Relaxed point defects in AgKSnMgO4 (P21/c)

Each is one defect in a periodic cell, named by the atoms that it adds and removes. Nearby atoms may have rearranged, and its site needn't be the most stable one. Unless it was free, the lattice is the bulk crystal's, which may come from another functional.

Pd in place of one Ag atom (Ag31K32Mg32O128PdSn32, atomic moments summing to 0.9 μB), relaxed in r2SCAN+rVV10:
256
Lattice="-12.3046 0 10.8428 -12.2991 0 -10.9654 -0.0028 -12.6179 10.9041" pbc="T T T"
Ag -12.32 -3.939 -6.892
O -14.368 -0.816 -6.88
Ag -12.279 -0.76 -6.916
O -10.218 -0.772 -6.853
Sn -15.399 -2.416 -5.978
O -16.483 -0.838 -5.066
Mg -9.221 -0.83 -5.035
O -14.383 -5.537 -4.175
Ag -12.322 -5.519 -4.161
O -14.369 -2.332 -4.155
O -10.232 -5.49 -4.147
Ag -12.279 -2.36 -4.147
O -10.218 -2.384 -4.126
Mg -15.381 -3.983 -3.268
Sn -15.4 -0.734 -3.251
O -8.119 -3.995 -3.237
O -8.099 -0.747 -3.209
O -16.503 -5.562 -2.366
Sn -9.202 -5.575 -2.324
O -16.483 -2.313 -2.339
Mg -9.221 -2.326 -2.308
K -18.406 -3.95 -1.505
O -14.384 -3.924 -1.45
Ag -12.326 -10.288 -1.375
O -14.37 -7.131 -1.425
Ag -12.281 -7.104 -1.409
O -10.22 -7.082 -1.398
O -10.233 -3.976 -1.421
K -6.104 -3.951 -1.444
Ag -12.323 -3.944 -1.436
K -18.499 -0.796 -1.404
O -14.37 -0.819 -1.428
Ag -12.28 -0.79 -1.413
O -10.219 -0.772 -1.399
K -6.196 -0.795 -1.343
Sn -15.402 -8.73 -0.523
Mg -15.381 -5.479 -0.541
O -8.119 -5.471 -0.511
O -20.401 -2.409 -0.544
Sn -15.401 -2.418 -0.524
O -8.099 -2.409 -0.482
Sn -3.098 -2.415 -0.461
O -16.485 -7.15 0.389
Mg -9.224 -7.142 0.419
O -16.503 -3.901 0.36
Sn -9.202 -3.892 0.402
O -4.201 -3.897 0.422
Mg -21.526 -0.828 0.359
O -16.484 -0.84 0.388
Mg -9.221 -0.831 0.418
O -4.178 -0.832 0.451
K -18.407 -5.513 1.221
O -14.357 -11.847 1.278
Pd -12.322 -11.827 1.303
O -10.25 -11.798 1.306
Ag -12.284 -8.742 1.316
O -10.222 -8.696 1.329
O -14.373 -8.646 1.299
O -14.384 -5.539 1.276
Ag -12.323 -5.527 1.291
O -10.233 -5.491 1.305
K -6.105 -5.513 1.283
O -22.519 -2.381 1.268
K -18.5 -2.358 1.321
Ag -12.28 -2.364 1.313
O -10.219 -2.385 1.328
O -14.371 -2.333 1.298
K -6.195 -2.356 1.382
O -2.066 -2.33 1.36
Mg -15.377 -10.293 2.183
O -8.121 -10.307 2.213
O -8.101 -7.058 2.244
Sn -15.401 -7.045 2.202
O -20.421 -3.994 2.154
Mg -15.382 -3.984 2.185
O -8.119 -3.996 2.215
Mg -3.079 -3.981 2.246
O -20.403 -0.745 2.18
Sn -15.402 -0.735 2.203
O -8.1 -0.748 2.244
Sn -3.092 -0.73 2.262
O -16.5 -11.868 3.079
Sn -9.208 -11.883 3.123
O -16.485 -8.622 3.115
Mg -9.223 -8.636 3.144
Sn -21.505 -5.574 3.066
O -16.503 -5.562 3.086
Sn -9.203 -5.575 3.128
O -4.202 -5.56 3.147
Mg -21.523 -2.325 3.083
O -16.485 -2.314 3.115
Mg -9.222 -2.326 3.145
O -4.18 -2.311 3.174
K -18.406 -10.26 3.946
K -18.406 -3.951 3.947
Ag -12.326 -10.289 3.956
O -10.235 -10.285 4.028
K -6.107 -10.26 4.008
O -14.387 -10.235 3.999
K -18.5 -7.105 4.047
O -14.369 -7.129 4.024
Ag -12.28 -7.105 4.034
O -22.536 -3.974 3.969
O -10.234 -3.976 4.031
O -14.385 -3.924 4.003
Ag -12.324 -3.944 4.017
K -6.105 -3.949 4.008
K -18.501 -0.795 4.047
O -14.371 -0.819 4.025
Ag -12.281 -0.79 4.04
O -10.22 -7.082 4.053
K -6.197 -7.104 4.109
O -2.081 -3.922 4.063
O -10.219 -0.772 4.054
K -6.196 -0.795 4.107
Mg -15.383 -11.787 4.91
O -8.123 -11.779 4.939
O -20.403 -8.718 4.91
Sn -15.401 -8.728 4.927
O -20.422 -5.469 4.88
Mg -15.382 -5.479 4.911
O -8.12 -5.47 4.941
O -20.403 -2.408 4.908
Sn -15.402 -2.418 4.929
O -8.102 -8.718 4.969
Sn -3.101 -8.726 4.99
Mg -3.08 -5.477 4.972
O -8.101 -2.408 4.971
O -16.504 -10.21 5.81
Mg -21.525 -7.14 5.81
O -16.485 -7.149 5.84
Sn -21.505 -3.891 5.792
O -16.504 -3.9 5.813
O -16.485 -0.839 5.842
Sn -9.205 -10.201 5.851
O -4.203 -10.209 5.873
Mg -9.223 -7.14 5.87
O -4.184 -7.148 5.903
Sn -9.204 -3.89 5.854
O -4.202 -3.899 5.872
Mg -9.223 -0.83 5.872
K -18.409 -11.822 6.674
O -14.386 -11.845 6.726
Ag -12.325 -11.828 6.736
K -6.107 -11.822 6.733
O -22.523 -8.694 6.72
O -14.372 -8.643 6.749
K -18.408 -5.514 6.673
O -14.386 -5.537 6.729
Ag -12.325 -5.519 6.743
K -6.106 -5.512 6.734
O -10.236 -11.799 6.755
K -18.5 -8.668 6.774
Ag -12.282 -8.677 6.758
O -10.222 -8.695 6.778
K -6.199 -8.668 6.834
O -2.07 -8.643 6.814
O -10.235 -5.49 6.757
K -18.5 -2.358 6.773
Ag -12.282 -2.359 6.775
O -10.221 -2.384 6.781
K -6.199 -2.358 6.835
O -14.371 -2.332 6.753
O -20.423 -10.304 7.609
Mg -15.384 -10.292 7.636
O -20.404 -7.057 7.636
Mg -15.383 -3.982 7.638
O -8.122 -10.305 7.665
Mg -3.081 -10.292 7.699
O -8.102 -7.056 7.696
Sn -15.403 -7.044 7.654
Sn -3.101 -7.044 7.717
O -8.122 -3.995 7.668
Sn -15.402 -0.733 7.656
O -8.102 -0.748 7.698
Sn -21.506 -11.884 8.521
O -16.506 -11.87 8.537
Mg -21.527 -8.636 8.538
O -16.506 -5.561 8.538
Sn -9.205 -11.883 8.578
O -4.204 -11.87 8.599
O -16.486 -8.623 8.566
Mg -9.224 -8.635 8.596
O -4.185 -8.624 8.629
Sn -9.205 -5.574 8.58
O -16.485 -2.312 8.568
Mg -9.225 -2.325 8.598
O -22.539 -10.287 9.424
K -18.41 -10.26 9.401
Ag -12.326 -10.253 9.469
O -10.236 -10.285 9.483
K -6.107 -10.261 9.461
O -14.387 -10.233 9.454
O -2.086 -10.235 9.517
K -18.503 -7.106 9.5
O -14.373 -7.127 9.477
Ag -12.283 -7.1 9.491
O -10.222 -7.08 9.505
O -10.237 -3.974 9.484
O -14.385 -3.922 9.455
Ag -12.325 -3.939 9.473
O -14.373 -0.816 9.481
O -10.222 -0.771 9.509
K -6.2 -7.104 9.56
Ag -12.284 -0.749 9.559
O -20.425 -11.781 10.336
Mg -15.385 -11.787 10.363
O -8.122 -11.779 10.393
Mg -3.078 -11.788 10.427
O -20.408 -8.72 10.362
Sn -15.404 -8.726 10.38
O -8.102 -8.717 10.422
Mg -15.384 -5.477 10.363
O -8.123 -5.469 10.393
Sn -21.512 -10.204 11.247
O -16.506 -10.209 11.264
Sn -9.204 -10.2 11.306
O -4.201 -10.215 11.328
O -16.487 -7.147 11.293
Mg -9.225 -7.139 11.323
Sn -9.205 -3.889 11.306
K -18.41 -11.822 12.126
O -14.388 -11.846 12.181
Ag -12.326 -11.828 12.195
O -10.235 -11.799 12.209
K -6.107 -11.822 12.186
K -18.503 -8.668 12.225
Ag -12.283 -8.673 12.217
O -10.222 -8.694 12.232
O -14.374 -8.641 12.203
O -14.387 -5.535 12.18
Ag -12.326 -5.51 12.195
O -10.236 -5.488 12.209
Ag -12.279 -2.296 12.218
K -6.199 -8.669 12.287
Mg -15.385 -10.291 13.089
O -8.122 -10.304 13.12
O -8.103 -7.056 13.148
Sn -15.404 -7.042 13.106
O -16.507 -11.87 13.99
Sn -9.205 -11.883 14.033
O -16.487 -8.622 14.019
Mg -9.225 -8.635 14.049
Ag -12.326 -10.253 14.921
O -10.236 -10.285 14.937
O -14.388 -10.233 14.907
O -14.374 -7.127 14.929
Ag -12.284 -7.099 14.943
O -10.222 -7.08 14.958
Mg -15.385 -11.787 15.816
O -8.123 -11.779 15.847
Sn -9.206 -10.2 16.76
O -14.387 -11.845 17.634
Ag -12.326 -11.827 17.653
O -10.238 -11.799 17.664
Ag -12.285 -8.678 17.68
